Relaxed structures from a DFT study of an O vacancy near the interface of amorphous Al2O3 on β-Ga2O3(-201)

They can include metastable forms and reference structures, such as a clean host or a free molecule. Learned potentials proposed many of the starting structures, and made any amorphous part.

A periodic cell (Al48Ga60O161, charge +2), relaxed in r2SCAN:
269
Lattice="10.5862 0 0 0.3246 10.5813 0 0 0 25.3893" pbc="T T T"
Al 7.338 3.028 0.018
Al 0.483 9.886 0.04
Ga 3.7 6.659 0.214
Ga 6.043 8.608 0.217
Ga 7.839 0.107 0.43
Ga 9.973 2.14 0.377
Ga 1.72 4.224 0.465
O 3.417 4.846 0.796
O 5.473 6.908 0.809
O 4.053 1.92 1.074
O 1.013 2.654 1.101
O 0.42 5.488 1.1
O 7.673 9.022 1.09
O 4.767 9.91 1.111
O 9.617 0.422 1.195
O 6.746 1.486 1.247
O 6.226 4.026 1.155
O 8.418 6.087 1.178
O 8.733 3.335 1.264
O 2.631 7.679 1.287
O 10.522 8.467 1.323
O 1.873 10.419 1.323
Ga 4.381 3.757 2.052
Ga 6.471 5.866 2.057
Ga 8.731 8 2.248
Ga 3.225 9.252 2.186
Ga 2.061 1.566 2.258
Ga 1.076 7.171 2.265
Ga 5.096 0.796 2.39
Ga 9.402 4.963 2.496
Ga 7.26 2.864 2.592
Ga 10.863 10.077 2.65
O 2.784 3.188 3.087
O 4.958 5.283 3.139
O 7.141 7.329 3.187
O 3.344 0.417 3.263
O 5.498 2.509 3.331
O 9.915 6.707 3.277
O 7.702 4.597 3.358
O 2.102 5.997 3.413
O 4.312 8.17 3.41
O 1.523 8.818 3.418
O 0.642 1.051 3.501
O 10.537 3.878 3.503
O 9.291 9.424 3.491
O 6.483 10.244 3.471
O 8.372 1.729 3.586
Ga 1.678 4.326 4.05
Ga 3.804 6.48 3.969
Ga 6.003 8.529 4.027
Ga 7.809 0.076 4.173
Ga 10.036 2.241 4.185
Ga 3.189 0.536 5.145
Ga 5.361 2.651 5.209
Ga 7.556 4.775 5.227
Ga 9.748 6.894 5.158
Ga 1.377 8.968 5.267
O 4.894 0.953 5.695
O 7.074 3.072 5.714
O 9.273 5.199 5.699
O 0.852 7.284 5.725
O 3.074 9.444 5.726
O 2.046 1.73 5.939
O 4.204 3.855 5.918
O 1.482 4.483 5.904
O 6.397 5.971 5.932
O 3.662 6.613 5.86
O 5.859 8.72 5.896
O 7.675 0.266 5.998
O 9.862 2.397 6.006
O 8.593 8.066 5.951
O 10.78 10.182 5.979
Ga 4.84 5.391 6.941
Ga 1.892 6.24 6.941
Ga 4.089 8.365 6.938
Ga 0.493 1.145 6.998
Ga 8.087 2.035 7.02
Ga 2.663 3.26 6.968
Ga 10.277 4.15 6.989
Ga 7.036 7.5 6.966
Ga 9.217 9.603 6.999
Ga 6.241 10.49 6.979
O 2.512 7.793 7.939
O 9.296 0.79 8.007
O 6.524 1.459 7.998
O 0.904 2.913 7.986
O 8.704 3.588 7.997
O 3.087 5.03 7.966
O 0.336 5.673 7.986
O 5.262 7.132 7.968
O 7.441 9.239 7.993
O 4.701 9.902 7.973
O 1.534 0.075 8.206
O 3.709 2.2 8.192
O 5.875 4.326 8.197
O 8.067 6.426 8.204
O 10.258 8.532 8.208
Ga 3.228 0.517 8.761
Ga 5.383 2.658 8.795
Ga 7.554 4.77 8.81
Ga 9.758 6.86 8.777
Ga 1.368 8.974 8.761
Ga 0.745 3.069 9.847
Ga 2.942 5.17 9.829
Ga 5.13 7.271 9.835
Ga 9.153 0.934 9.865
Ga 7.31 9.38 9.856
O 0.266 1.383 10.402
O 2.449 3.494 10.395
O 4.626 5.606 10.431
O 6.817 7.701 10.424
O 8.999 9.83 10.415
O 5.823 0.011 10.606
O 3.091 0.665 10.617
O 7.983 2.133 10.629
O 10.134 4.263 10.574
O 1.79 6.357 10.645
O 9.617 7.023 10.639
O 3.965 8.477 10.578
O 1.217 9.122 10.616
O 5.251 2.794 10.657
O 7.41 4.911 10.674
Ga 1.313 0.305 11.614
Ga 3.491 2.423 11.645
Ga 0.177 5.792 11.621
Ga 2.411 7.918 11.617
Ga 4.606 10 11.613
Ga 6.436 1.544 11.651
Ga 8.61 3.678 11.651
Ga 5.652 4.546 11.706
Ga 7.827 6.655 11.711
Ga 10.038 8.761 11.657
O 1.946 1.829 12.629
O 2.844 9.642 12.65
O 10.669 10.307 12.624
O 4.695 1.193 12.712
O 4.066 3.985 12.67
O 9.049 5.44 12.748
O 6.269 6.077 12.729
O 8.484 8.191 12.67
O 9.65 2.602 12.826
O 6.865 3.32 12.76
O 1.178 4.686 12.77
O 0.646 7.563 12.756
O 5.634 8.934 12.845
O 7.467 0.467 12.851
O 3.422 6.911 12.9
Ga 9.172 0.916 13.341
Ga 2.84 5.226 13.254
Ga 0.766 3.01 13.362
Ga 7.323 9.369 13.424
Ga 5.113 7.293 13.477
Al 2.762 9.743 14.416
Al 4.635 1.22 14.508
Al 6.838 3.393 14.56
Al 9.067 5.533 14.565
Al 0.52 7.683 14.561
O 6.249 1.775 15.031
O 4.41 10.174 14.963
O 1.257 0.239 15.141
O 8.497 3.914 15.079
O 2.676 5.116 15.066
O 10.692 6.027 15.093
O 2.131 8.251 15.146
O 9.057 0.999 15.183
O 0.696 2.908 15.19
O 3.465 2.334 15.312
O 5.565 4.522 15.288
O 7.95 6.7 15.328
O 5.269 7.385 15.335
O 7.222 9.508 15.274
O 9.95 8.778 15.386
Al 3.864 4.022 15.772
Al 1.804 1.702 15.998
Al 6.38 6.106 15.976
Al 7.284 0.696 16.133
Al 9.631 2.744 16.177
Al 5.527 9.078 16.178
Al 10.479 10.368 16.159
Al 1.298 5.255 16.359
Al 8.436 8.304 16.411
O 7.991 2.289 17.047
Al 2.316 8.341 16.951
O 5.62 0.144 17.108
O 0.099 1.392 17.115
O 10.568 4.191 17.179
O 8.712 10.212 17.237
O 2.901 4.346 17.28
O 1.488 6.807 17.328
O 3.924 9.067 17.293
O 6.896 5.228 17.413
O 6.72 8.072 17.351
O 1.006 9.47 17.462
O 2.583 1.061 17.554
O 9.298 7.204 17.708
Al 4.063 0.159 17.945
Al 7.122 3.378 18.185
Al 1.043 0.44 18.301
O 5.281 3.359 18.291
Al 8.177 5.973 18.349
Al 3.849 4.271 18.714
Al 0.329 7.433 18.686
Al 7.885 0.482 18.846
Al 10.274 4.138 18.907
O 8.524 4.306 18.986
Al 6.641 8.303 19.122
O 6.873 1.867 19.311
O 0.187 5.754 19.564
O 2.125 7.919 19.618
O 4.412 0.611 19.721
O 4.262 5.671 19.693
O 7.466 6.817 19.731
O 7.602 9.612 19.734
Al 5.216 2.327 19.822
O 4.956 8.48 19.77
O 9.258 0.628 19.872
O 0.457 2.885 19.875
O 1.228 0.166 19.969
O 3.407 3.113 19.979
O 10.315 8.562 19.953
Al 3.652 7.285 20.143
Al 1.915 3.106 20.843
Al 1.256 9.098 20.844
Al 4.441 9.845 20.846
Al 10.572 1.268 20.917
Al 9.087 9.607 20.892
O 5.762 3.598 21.093
Al 0.356 5.835 21.312
Al 5.022 5.35 21.374
Al 8.008 6.529 21.394
O 1.678 4.67 21.734
O 9.248 5.259 21.839
O 4.137 6.933 21.821
O 2.932 9.428 21.762
O 10.606 10.245 21.947
O 1.607 1.824 21.963
O 0.929 7.333 22.012
O 8.634 8.071 21.956
O 6.435 6.233 22.092
O 9.528 2.234 22.245
O 5.518 9.513 22.212
O 7.786 0.092 22.321
Al 5.696 3.309 22.841
Al 8.947 3.758 22.909
O 4.366 4.517 22.916
Al 5.512 7.696 22.852
Al 6.208 0.168 22.986
Al 9.281 0.662 23.225
Al 2.664 4.738 23.228
O 5.298 1.695 23.343
Al 3.1 9.343 23.549
Al 1.781 1.676 23.684
O 7.218 3.724 23.683
Al 0.985 7.344 23.742
Al 8.644 8.268 23.711
O 6.931 7.954 24.014
O 3.042 0.437 24.13
O 2.128 3.354 24.184
O 2.18 6.107 24.247
O 4.279 8.127 24.207
O 9.878 7.035 24.254
O 1.531 8.914 24.272
O 0.285 0.989 24.372
O 9.793 4.177 24.401
O 9.412 9.719 24.406
O 8.366 1.643 24.668
O 6.356 10.414 24.72
Al 4.493 0.769 25.132
Al 9.629 5.662 25.317

A periodic cell (Al48Ga60O161, charge +1, net moment 1 μB), relaxed in r2SCAN:
269
Lattice="10.5862 0 0 0.3246 10.5813 0 0 0 25.3893" pbc="T T T"
Al 0.481 9.939 0.037
Ga 3.69 6.641 0.23
Ga 5.946 8.706 0.224
Ga 9.894 2.263 0.34
Ga 7.861 0.15 0.486
Ga 1.718 4.214 0.471
O 5.503 6.917 0.705
O 3.407 4.842 0.817
O 7.637 9.049 1.013
O 0.999 2.652 1.086
O 0.426 5.497 1.087
O 9.613 0.466 1.182
O 3.903 1.906 1.226
O 6.207 4.001 1.153
O 8.404 6.12 1.157
O 4.739 9.918 1.163
O 6.666 1.438 1.269
O 2.626 7.678 1.29
O 10.502 8.48 1.312
O 1.855 10.421 1.322
O 8.815 3.386 1.398
Ga 6.477 5.869 2.019
Ga 4.357 3.756 2.104
Ga 8.712 8.008 2.201
Ga 3.202 9.258 2.208
Ga 2.076 1.589 2.25
Ga 1.054 7.169 2.256
Ga 5.061 0.785 2.436
Ga 7.278 2.893 2.498
Ga 9.39 4.934 2.502
Ga 10.854 10.099 2.643
O 2.768 3.209 3.149
O 4.951 5.318 3.11
O 7.12 7.359 3.133
O 3.315 0.393 3.312
O 5.507 2.52 3.338
O 9.902 6.705 3.265
O 7.669 4.633 3.36
O 2.089 6.014 3.429
O 4.302 8.168 3.422
O 1.504 8.82 3.415
O 9.262 9.443 3.449
O 0.633 1.065 3.496
O 6.472 10.241 3.494
O 8.339 1.751 3.591
O 10.536 3.908 3.566
Ga 3.795 6.483 3.977
Ga 5.997 8.526 4.03
Ga 1.67 4.346 4.084
Ga 7.8 0.093 4.17
Ga 10.017 2.251 4.168
Ga 9.759 6.878 5.148
Ga 3.196 0.524 5.176
Ga 5.381 2.645 5.207
Ga 7.562 4.766 5.221
Ga 1.388 8.952 5.266
O 4.907 0.95 5.711
O 7.084 3.073 5.742
O 9.273 5.196 5.719
O 0.86 7.27 5.736
O 3.079 9.426 5.747
O 4.222 3.844 5.933
O 1.496 4.484 5.94
O 6.408 5.965 5.938
O 3.671 6.6 5.872
O 8.608 8.057 5.942
O 5.87 8.708 5.902
O 7.691 0.256 6.002
O 2.06 1.721 5.965
O 9.873 2.386 6.006
O 10.794 10.167 5.979
Ga 0.505 1.134 6.998
Ga 8.109 2.026 7.023
Ga 2.681 3.253 6.985
Ga 10.292 4.14 6.997
Ga 4.856 5.38 6.951
Ga 1.903 6.23 6.965
Ga 7.056 7.488 6.967
Ga 4.104 8.35 6.95
Ga 9.236 9.587 6.996
Ga 6.26 10.481 6.983
O 9.32 0.774 8.008
O 6.549 1.444 8.006
O 0.92 2.899 7.999
O 8.731 3.572 8.014
O 3.11 5.02 7.989
O 0.35 5.659 8.004
O 5.282 7.122 7.977
O 2.53 7.779 7.955
O 7.464 9.227 7.993
O 4.719 9.89 7.98
O 1.549 0.059 8.213
O 3.73 2.186 8.201
O 5.898 4.316 8.203
O 8.09 6.419 8.209
O 10.277 8.517 8.215
Ga 3.243 0.505 8.767
Ga 5.407 2.645 8.794
Ga 7.578 4.761 8.81
Ga 9.78 6.846 8.799
Ga 1.386 8.958 8.778
Ga 5.17 7.255 9.846
Ga 9.195 0.911 9.866
Ga 0.787 3.046 9.86
Ga 2.979 5.153 9.86
Ga 7.347 9.363 9.858
O 0.307 1.358 10.409
O 2.491 3.469 10.403
O 4.672 5.587 10.431
O 6.862 7.684 10.423
O 9.038 9.807 10.415
O 3.119 0.643 10.624
O 8.035 2.116 10.627
O 10.209 4.244 10.623
O 4 8.446 10.605
O 1.252 9.094 10.633
O 6.183 10.576 10.603
O 5.292 2.775 10.653
O 7.467 4.896 10.673
O 1.821 6.344 10.651
O 9.661 6.991 10.661
Ga 1.35 0.283 11.629
Ga 6.479 1.53 11.64
Ga 4.638 9.987 11.618
Ga 3.529 2.413 11.661
Ga 8.663 3.659 11.654
Ga 5.695 4.532 11.706
Ga 0.254 5.768 11.679
Ga 7.885 6.632 11.713
Ga 2.451 7.876 11.653
Ga 10.08 8.738 11.665
O 1.983 1.811 12.643
O 10.702 10.288 12.633
O 4.73 1.174 12.709
O 6.925 3.297 12.731
O 4.125 3.958 12.666
O 6.319 6.069 12.709
O 8.523 8.175 12.668
O 2.873 9.615 12.662
O 7.512 0.453 12.837
O 9.707 2.588 12.836
O 1.291 4.684 12.846
O 9.11 5.413 12.774
O 0.679 7.536 12.775
O 5.673 8.918 12.83
O 3.455 6.852 12.938
Ga 9.213 0.906 13.345
Ga 0.817 3.006 13.389
Ga 2.96 5.157 13.443
Ga 7.359 9.356 13.407
Ga 5.151 7.277 13.458
Al 2.784 9.74 14.429
Al 4.661 1.215 14.508
Al 6.875 3.38 14.523
Al 9.127 5.491 14.596
Al 0.552 7.645 14.586
O 4.442 10.159 14.947
O 6.287 1.763 15.005
O 1.287 0.251 15.147
O 8.526 3.87 15.09
O 10.763 5.978 15.111
O 2.155 8.241 15.147
O 9.073 0.993 15.186
O 0.731 2.929 15.222
O 5.656 4.53 15.2
O 3.517 2.312 15.349
O 2.87 5.058 15.254
O 8.004 6.678 15.317
O 5.322 7.378 15.308
O 7.252 9.496 15.251
O 9.979 8.758 15.391
Al 6.42 6.071 15.905
Al 1.849 1.723 16.003
Al 7.303 0.666 16.099
Al 4.051 3.904 16.072
Al 9.635 2.731 16.212
Al 5.552 9.057 16.157
Al 10.488 10.357 16.166
Al 1.34 5.162 16.427
Al 8.451 8.3 16.416
Al 2.329 8.315 16.946
O 5.645 0.13 17.078
O 0.099 1.379 17.123
O 7.965 2.231 17.106
O 10.457 4.183 17.184
O 8.719 10.198 17.225
O 1.497 6.787 17.341
O 6.738 8.084 17.334
O 3.937 9.055 17.261
O 2.624 4.181 17.415
O 6.905 5.254 17.39
O 2.597 1.047 17.548
O 1.027 9.455 17.453
O 5.075 3.518 17.655
O 9.292 7.2 17.709
Al 4.083 0.152 17.906
Al 6.958 3.419 18.073
Al 1.067 0.428 18.277
Al 8.177 5.962 18.359
Al 3.789 4.139 18.689
Al 0.314 7.433 18.673
Al 7.777 0.584 18.786
Al 10.195 4.123 18.913
O 8.439 4.277 18.992
Al 6.617 8.303 19.097
O 6.591 1.952 19.19
O 4.209 5.57 19.641
O 10.696 5.759 19.561
O 2.09 7.914 19.623
O 4.343 0.484 19.68
O 7.442 6.82 19.73
O 4.911 8.379 19.711
O 7.538 9.659 19.694
O 9.126 0.713 19.875
O 0.443 2.894 19.864
O 10.29 8.597 19.916
O 1.155 0.184 19.951
O 3.476 2.993 19.999
Al 3.606 7.192 20.062
Al 5.165 2.099 20.264
Al 1.919 3.088 20.815
Al 1.215 9.114 20.844
Al 9.054 9.641 20.825
Al 4.365 9.748 20.787
Al 10.512 1.294 20.888
O 5.813 3.686 21.052
Al 5.005 5.316 21.329
Al 0.321 5.836 21.305
Al 7.972 6.511 21.392
O 1.662 4.672 21.683
O 4.05 6.866 21.759
O 2.882 9.44 21.772
O 1.567 1.837 21.948
O 9.227 5.258 21.853
O 8.656 8.042 21.923
O 10.573 10.259 21.908
O 0.892 7.335 22.017
O 6.388 6.26 22.113
O 5.458 9.326 22.088
O 9.488 2.222 22.238
O 7.784 0.017 22.307
Al 5.636 3.258 22.826
O 4.308 4.492 22.815
Al 5.375 7.62 22.789
Al 8.91 3.748 22.907
Al 6.703 10.011 23.056
Al 9.254 0.662 23.215
Al 2.64 4.757 23.186
O 7.223 3.751 23.549
Al 3.094 9.418 23.556
Al 1.73 1.724 23.67
Al 1.012 7.358 23.747
Al 8.748 8.245 23.676
O 6.944 8.258 23.85
O 3.05 0.536 24.095
O 2.086 3.397 24.163
O 2.215 6.132 24.228
O 4.264 8.151 24.177
O 5.306 2.376 24.335
O 9.897 6.992 24.257
O 1.532 8.948 24.271
O 0.24 1.027 24.357
O 9.798 4.114 24.415
O 9.438 9.716 24.389
O 6.162 10.494 24.628
O 8.265 1.645 24.684
Al 4.464 0.996 25.132
Al 6.847 2.846 25.17
Al 9.614 5.609 25.327

A periodic cell (Al48Ga60O161), relaxed in r2SCAN:
269
Lattice="10.5862 0 0 0.3246 10.5813 0 0 0 25.3893" pbc="T T T"
Al 0.442 9.926 0.022
Ga 5.939 8.656 0.166
Ga 7.76 0.18 0.348
Ga 1.478 4.293 0.279
Ga 3.639 6.615 0.268
Ga 9.919 2.18 0.384
O 3.233 4.851 0.831
O 5.402 6.931 0.813
O 7.591 9.091 1.021
O 0.974 2.693 1.092
O 0.256 5.553 1.132
O 4.782 9.96 1.099
O 9.557 0.462 1.158
O 3.932 1.954 1.197
O 8.705 3.421 1.215
O 6.164 4.063 1.214
O 8.293 6.148 1.185
O 6.649 1.417 1.303
O 2.575 7.701 1.278
O 10.467 8.519 1.299
O 1.841 10.446 1.303
Ga 6.434 5.891 2.046
Ga 4.274 3.791 2.054
Ga 2.066 1.62 2.216
Ga 0.986 7.159 2.201
Ga 8.656 8.037 2.179
Ga 3.192 9.284 2.158
Ga 5.074 0.798 2.423
Ga 9.389 5.012 2.441
Ga 7.219 2.903 2.505
Ga 10.824 10.107 2.623
O 4.893 5.316 3.135
O 2.756 3.189 3.183
O 7.089 7.372 3.175
O 3.309 0.404 3.275
O 9.852 6.76 3.275
O 5.486 2.524 3.353
O 7.693 4.616 3.357
O 2.032 6.043 3.433
O 4.259 8.201 3.419
O 1.475 8.841 3.398
O 0.61 1.082 3.472
O 10.485 3.928 3.53
O 9.239 9.461 3.451
O 6.434 10.26 3.537
O 8.329 1.781 3.568
Ga 1.63 4.356 4.038
Ga 3.745 6.508 3.956
Ga 5.959 8.541 4.028
Ga 7.781 0.119 4.144
Ga 10.003 2.271 4.152
Ga 3.188 0.531 5.138
Ga 9.748 6.899 5.138
Ga 5.372 2.651 5.201
Ga 7.571 4.768 5.204
Ga 1.379 8.963 5.235
O 4.882 0.964 5.729
O 9.27 5.217 5.732
O 3.064 9.444 5.748
O 7.075 3.084 5.753
O 0.844 7.293 5.75
O 1.485 4.487 5.919
O 6.416 5.96 5.946
O 3.66 6.613 5.868
O 5.852 8.712 5.912
O 7.685 0.272 5.992
O 2.058 1.718 5.961
O 9.87 2.395 5.998
O 4.225 3.847 5.951
O 8.601 8.066 5.959
O 10.792 10.172 5.983
Ga 4.855 5.387 6.94
Ga 1.901 6.238 6.948
Ga 4.095 8.36 6.943
Ga 0.505 1.137 6.983
Ga 8.104 2.031 7.015
Ga 2.677 3.258 6.964
Ga 10.294 4.149 6.984
Ga 7.052 7.491 6.962
Ga 9.232 9.596 6.984
Ga 6.251 10.487 6.975
O 9.318 0.782 8.006
O 6.546 1.448 8.01
O 0.922 2.905 7.993
O 8.736 3.575 8.016
O 3.105 5.027 7.984
O 0.356 5.663 8.007
O 5.28 7.124 7.977
O 2.53 7.783 7.961
O 7.46 9.238 7.993
O 4.716 9.892 7.99
O 1.541 0.071 8.223
O 3.719 2.199 8.212
O 5.894 4.327 8.217
O 8.086 6.429 8.222
O 10.269 8.531 8.226
Ga 3.241 0.512 8.76
Ga 5.403 2.651 8.789
Ga 7.581 4.763 8.804
Ga 9.783 6.851 8.791
Ga 1.385 8.964 8.77
Ga 5.185 7.249 9.843
Ga 9.208 0.909 9.861
Ga 0.801 3.044 9.852
Ga 2.991 5.15 9.851
Ga 7.36 9.362 9.854
O 0.318 1.359 10.414
O 2.501 3.469 10.412
O 4.681 5.585 10.44
O 6.873 7.684 10.429
O 9.049 9.809 10.424
O 3.135 0.638 10.626
O 8.051 2.111 10.636
O 10.228 4.237 10.632
O 4.02 8.436 10.618
O 1.269 9.089 10.634
O 6.201 10.57 10.616
O 5.306 2.771 10.657
O 7.483 4.892 10.676
O 1.84 6.336 10.663
O 9.679 6.987 10.662
Ga 1.368 0.277 11.625
Ga 6.495 1.525 11.645
Ga 4.656 9.979 11.621
Ga 3.546 2.408 11.663
Ga 8.681 3.654 11.657
Ga 5.711 4.527 11.708
Ga 0.273 5.761 11.682
Ga 7.904 6.628 11.712
Ga 2.471 7.868 11.657
Ga 10.099 8.733 11.664
O 2.003 1.801 12.646
O 10.724 10.282 12.634
O 4.749 1.17 12.719
O 6.945 3.295 12.74
O 4.145 3.951 12.675
O 6.34 6.062 12.712
O 8.544 8.171 12.671
O 2.894 9.607 12.665
O 7.531 0.449 12.847
O 9.726 2.583 12.842
O 9.134 5.411 12.779
O 0.702 7.531 12.782
O 5.692 8.91 12.841
O 1.31 4.678 12.859
O 3.476 6.844 12.955
Ga 9.234 0.899 13.348
Ga 0.839 2.996 13.393
Ga 7.38 9.349 13.413
Ga 2.981 5.146 13.457
Ga 5.176 7.266 13.471
Al 2.819 9.726 14.431
Al 4.691 1.206 14.522
Al 6.908 3.378 14.534
Al 9.164 5.485 14.602
Al 0.588 7.633 14.593
O 6.32 1.758 15.012
O 4.473 10.148 14.951
O 8.565 3.864 15.094
O 0.215 5.968 15.123
O 1.322 0.226 15.159
O 9.11 0.978 15.189
O 0.763 2.895 15.223
O 5.694 4.527 15.223
O 2.194 8.226 15.151
O 2.9 5.034 15.269
O 8.042 6.671 15.325
O 5.361 7.368 15.322
O 7.286 9.486 15.259
O 3.551 2.3 15.374
O 10.017 8.746 15.397
Al 6.464 6.068 15.934
Al 1.881 1.697 16.02
Al 7.336 0.658 16.109
Al 4.092 3.893 16.103
Al 9.678 2.717 16.215
Al 5.593 9.046 16.172
Al 10.527 10.343 16.174
Al 8.492 8.286 16.429
Al 1.393 5.158 16.454
Al 2.375 8.303 16.95
O 5.672 0.12 17.075
O 0.141 1.355 17.13
O 8.012 2.224 17.098
O 10.521 4.161 17.189
O 8.761 10.186 17.227
O 1.546 6.783 17.348
O 3.98 9.034 17.27
O 6.966 5.247 17.412
O 6.78 8.072 17.351
O 2.701 4.193 17.453
O 1.064 9.429 17.473
O 2.629 1.02 17.566
O 5.14 3.5 17.669
O 9.345 7.192 17.709
Al 4.119 0.124 17.924
Al 7.017 3.401 18.087
Al 1.097 0.406 18.306
Al 8.25 5.943 18.382
Al 3.871 4.109 18.732
Al 0.364 7.436 18.683
Al 7.851 0.555 18.799
Al 10.263 4.097 18.923
O 8.506 4.248 18.993
Al 6.676 8.274 19.13
O 6.654 1.915 19.189
O 10.758 5.746 19.534
O 4.399 0.419 19.691
O 4.289 5.52 19.709
O 2.147 7.851 19.682
O 4.967 8.329 19.738
O 7.592 9.65 19.694
O 0.528 2.86 19.847
O 7.542 6.811 19.751
O 9.207 0.709 19.863
O 1.216 0.136 19.974
O 3.556 2.93 20.016
O 10.331 8.569 19.951
Al 3.675 7.139 20.139
Al 5.246 1.997 20.284
Al 1.99 3.059 20.822
Al 4.419 9.689 20.828
Al 10.583 1.272 20.905
Al 1.259 9.071 20.898
Al 9.08 9.633 20.878
O 5.891 3.604 21.126
Al 0.418 5.868 21.271
Al 5.113 5.273 21.402
Al 8.059 6.516 21.434
O 1.704 4.657 21.659
O 9.369 5.288 21.845
O 4.155 6.846 21.829
O 2.932 9.415 21.813
O 10.603 10.269 21.926
O 1.62 1.808 21.953
O 0.921 7.354 22.047
O 8.629 8.092 21.966
O 6.475 6.222 22.107
O 5.578 9.358 22.108
O 7.817 0.103 22.252
O 9.571 2.283 22.259
Al 6.16 0.177 22.712
Al 5.306 2.92 22.694
O 4.27 4.384 22.754
Al 5.513 7.655 22.855
Al 9.259 3.849 23.011
Al 9.266 0.698 23.21
Al 2.635 4.731 23.191
Al 3.113 9.396 23.611
Al 1.802 1.679 23.686
Al 8.605 8.272 23.733
Al 0.906 7.332 23.796
O 6.894 7.965 24.033
O 3.166 0.537 24.108
O 7.935 4.416 24.146
O 2.255 3.311 24.151
O 2.136 6.086 24.233
O 4.276 8.153 24.206
O 9.776 6.98 24.268
O 1.51 8.925 24.281
O 0.286 0.994 24.354
O 5.609 2.548 24.369
O 10.364 4.188 24.411
O 9.378 9.753 24.375
O 6.289 10.568 24.492
O 8.322 1.747 24.621
Al 4.633 1.054 25.157
Al 7.121 3.18 25.221
Al 9.266 5.473 25.173
